Relaxed surfaces of Fe2MnGe (Fm-3m)

Miller indices refer to the conventional cell with roughly a = 5.8 Å. A slab's termination, or an adsorbate's site, needn't be the most stable one. Unless it was free, the lattice is the bulk crystal's, which may come from another functional.

A (110) slab (12 Fe, 6 Ge and 6 Mn atoms), relaxed in r2SCAN:
24
Lattice="4.0904 0 0 0 5.8018 0 0 0 24.506" pbc="T T F"
Mn 0 5.757 6.935
Ge 0 2.968 7.006
Fe 2.045 1.56 7.181
Fe 2.045 4.325 7.303
Fe 0 1.42 9.057
Fe 0 4.332 9.145
Ge 2.045 0.04 9.221
Mn 2.045 2.844 9.24
Ge 0 2.914 11.188
Fe 2.045 4.339 11.247
Mn 0 5.774 11.205
Fe 2.045 1.419 11.272
Fe 0 4.32 13.234
Ge 2.045 0.013 13.319
Fe 0 1.438 13.259
Mn 2.045 2.873 13.301
Ge 0 2.941 15.285
Mn 0 5.745 15.266
Fe 2.045 1.431 15.362
Fe 2.045 4.321 15.449
Fe 0 1.424 17.203
Fe 0 4.462 17.325
Ge 2.045 0.068 17.5
Mn 2.045 2.857 17.57

A (331) slab (32 Fe, 16 Ge and 16 Mn atoms), relaxed in r2SCAN with the first 24 atoms held:
64
Lattice="4.0904 0 0 0 17.8797 0 0 0 24.5642" pbc="T T F"
Fe 2.045 3.29 10.458
Fe 0 12.23 10.458
Mn 0 4.691 10.788
Mn 2.045 13.631 10.788
Fe 2.045 6.114 11.122
Fe 0 15.054 11.122
Ge 0 7.578 11.466
Ge 2.045 16.518 11.466
Fe 2.045 8.938 11.786
Fe 0 17.878 11.786
Mn 2.045 1.399 12.115
Mn 0 10.339 12.115
Fe 0 2.822 12.449
Fe 2.045 11.762 12.449
Ge 2.045 4.286 12.793
Ge 0 13.226 12.793
Fe 0 5.646 13.113
Fe 2.045 14.586 13.113
Mn 2.045 7.047 13.442
Mn 0 15.987 13.442
Fe 0 8.47 13.777
Fe 2.045 17.41 13.777
Ge 0 0.994 14.121
Ge 2.045 9.934 14.121
Fe 2.045 7.22 7.33
Fe 0 16.16 7.33
Ge 0 8.635 7.415
Ge 2.045 17.574 7.415
Fe 0 0.905 7.949
Fe 2.045 9.845 7.949
Mn 2.045 2.334 8.028
Mn 0 11.274 8.028
Fe 0 3.77 8.547
Fe 2.045 12.71 8.547
Ge 2.045 5.132 8.74
Ge 0 14.072 8.74
Fe 0 6.566 8.965
Fe 2.045 15.505 8.965
Mn 2.045 7.981 9.543
Mn 0 16.921 9.543
Fe 2.045 0.465 9.806
Fe 0 9.405 9.806
Ge 0 1.912 10.174
Ge 2.045 10.851 10.174
Fe 2.045 2.319 14.533
Fe 0 11.259 14.533
Mn 0 3.754 14.745
Mn 2.045 12.693 14.745
Fe 2.045 5.189 15.079
Fe 0 14.129 15.079
Ge 0 6.698 15.554
Fe 2.045 8.09 15.649
Ge 2.045 15.638 15.554
Fe 0 17.03 15.649
Mn 2.045 0.401 16.398
Fe 0 1.997 16.432
Mn 0 9.341 16.398
Fe 2.045 10.937 16.432
Ge 2.045 3.358 16.858
Ge 0 12.298 16.858
Fe 0 4.732 17
Fe 2.045 13.671 17
Mn 2.045 6.279 17.397
Mn 0 15.219 17.397

A (111) slab (32 Fe, 16 Ge and 16 Mn atoms, net moment 0.4 μB), relaxed in r2SCAN with the first 20 atoms held:
64
Lattice="7.0988 0 0 0 8.1808 0 0 0 27.6524" pbc="T T F"
Fe 4.754 0 12.155
Fe 1.205 2.045 12.155
Fe 4.754 4.09 12.155
Fe 1.205 6.136 12.155
Ge 2.434 0 13.021
Ge 5.983 2.045 13.021
Ge 2.434 4.09 13.021
Ge 5.983 6.136 13.021
Fe 0.026 0 13.826
Fe 3.576 2.045 13.826
Fe 0.026 4.09 13.826
Fe 3.576 6.136 13.826
Mn 4.752 0 14.656
Mn 1.203 2.045 14.656
Mn 4.752 4.09 14.656
Mn 1.203 6.136 14.656
Fe 2.397 0 15.498
Fe 5.947 2.045 15.498
Fe 2.397 4.09 15.498
Fe 5.947 6.136 15.498
Fe 1.215 2.045 7.38
Fe 1.215 6.136 7.38
Mn 2.974 0 7.503
Mn 2.974 4.09 7.503
Mn 5.673 2.045 7.774
Mn 5.673 6.136 7.774
Fe 0.324 0 8.516
Fe 0.324 4.09 8.516
Fe 3.425 2.045 8.951
Fe 3.425 6.136 8.951
Ge 4.888 0 9.547
Ge 4.888 4.09 9.547
Ge 1.155 2.045 9.814
Ge 1.155 6.136 9.814
Fe 2.475 0 10.397
Fe 2.475 4.09 10.397
Fe 5.896 2.045 10.489
Fe 5.896 6.136 10.489
Mn 7.098 0 11.215
Mn 7.098 4.09 11.215
Mn 3.569 2.045 11.36
Mn 3.569 6.136 11.36
Ge 0.076 0 16.395
Ge 3.625 2.045 16.393
Ge 0.076 4.09 16.395
Ge 3.625 6.136 16.393
Fe 4.785 0 17.17
Fe 1.193 2.045 17.191
Fe 4.785 4.09 17.17
Fe 1.193 6.136 17.191
Mn 2.388 0 17.913
Mn 2.388 4.09 17.913
Mn 5.936 2.045 18.196
Mn 5.936 6.136 18.196
Fe 0.109 0 18.979
Fe 3.543 2.045 18.975
Fe 0.109 4.09 18.979
Fe 3.543 6.136 18.975
Ge 4.913 0 19.69
Ge 4.913 4.09 19.69
Ge 1.209 2.045 19.767
Ge 1.209 6.136 19.767
Fe 2.529 0 20.275
Fe 2.529 4.09 20.275

A (100) slab (8 Fe, 4 Ge and 4 Mn atoms, net moment 0.3 μB), relaxed in r2SCAN with the first 8 atoms held:
16
Lattice="4.0904 0 0 0 4.0904 0 0 0 24.4864" pbc="T T F"
Fe 2.045 0 10.041
Fe 0 2.045 10.041
Mn 0 0 11.48
Ge 2.045 2.045 11.545
Fe 2.045 0 12.942
Fe 0 2.045 12.942
Ge 0 0 14.445
Mn 2.045 2.045 14.381
Fe 2.045 0 6.97
Fe 0 2.045 6.97
Mn 2.045 2.045 8.485
Ge 0 0 8.606
Fe 2.045 0 15.885
Fe 0 2.045 15.885
Ge 2.045 2.045 17.405
Mn 0 0 17.489
